Hexagonal La2TeS from first principles

This crystal was derived from Y2TeS (P63/mmc; itself a constructed crystal) by replacing Y by La.

Method
We optimised the atoms and lattice with plane-wave r2SCAN in our DFT code, keeping the symmetry. For comparison we relaxed it with the hybrid HSE06 (our DFT code) and PBEsol (our DFT code).

Computing times, on virtual CPUs of a shared AMD EPYC server
Method | k-points | One run
r2SCAN (our DFT code) | 12×12×3 | 53 s on 1 CPU
PBEsol (our DFT code) | 12×12×3 | 42 s on 1 CPU
LAK (VASP) | 12×12×3 | not given
HSE06 (our DFT code) | 10×10×3 | 42 s on 8 CPUs
One run is the wall time to compute the 8-atom cell from scratch, at fixed geometry with those k-points, plus any analysis of its bands, orbitals and charges, which differs between methods.

The formation energy's elemental references include the S8 molecule. HSE06 tends to make a metal's bands too wide and its moments too large, so a GGA is often nearer to measurement. The density of states is a broadened average over interpolated bands, and can be 20% or more from the value at the Fermi level itself.

Structure
data_La2TeS
_symmetry_space_group_name_H-M 'P63/mmc'
_symmetry_Int_Tables_number 194
_cell_length_a 4.303
_cell_length_b 4.303
_cell_length_c 14.882
_cell_angle_alpha 90
_cell_angle_beta 90
_cell_angle_gamma 120
loop_
_atom_site_label
_atom_site_fract_x
_atom_site_fract_y
_atom_site_fract_z
S1 0 0 0
La1 0.6667 0.3333 0.1044
Te1 0.3333 0.6667 0.25

Stability
At 0 K, r2SCAN finds no imaginary vibration in a supercell of 256 atoms.

Properties
Formation energy (eV/atom): r2SCAN gives −2.143, HSE06 gives −2.099, PBEsol gives −1.926
Volume per atom (Å³): r2SCAN gives 29.83, HSE06 gives 29.35, PBEsol gives 28.47
Bulk modulus (GPa): HSE06 gives 70, PBEsol gives 73
Density of states at E_F (states/eV per atom): r2SCAN gives 0.34, HSE06 gives 0.25, PBEsol gives 0.36
Shear modulus (GPa): HSE06 gives 37, PBEsol gives 36
Debye temperature from elasticity (K): HSE06 gives 264, PBEsol gives 259

It has no band gap in r2SCAN, and the states at the Fermi level are mainly La d. It has none in HSE06 either. PBEsol in the program GPAW has no result, as it didn't converge within the allowed steps. WC in the program GPAW has no result, as it didn't converge within the allowed steps.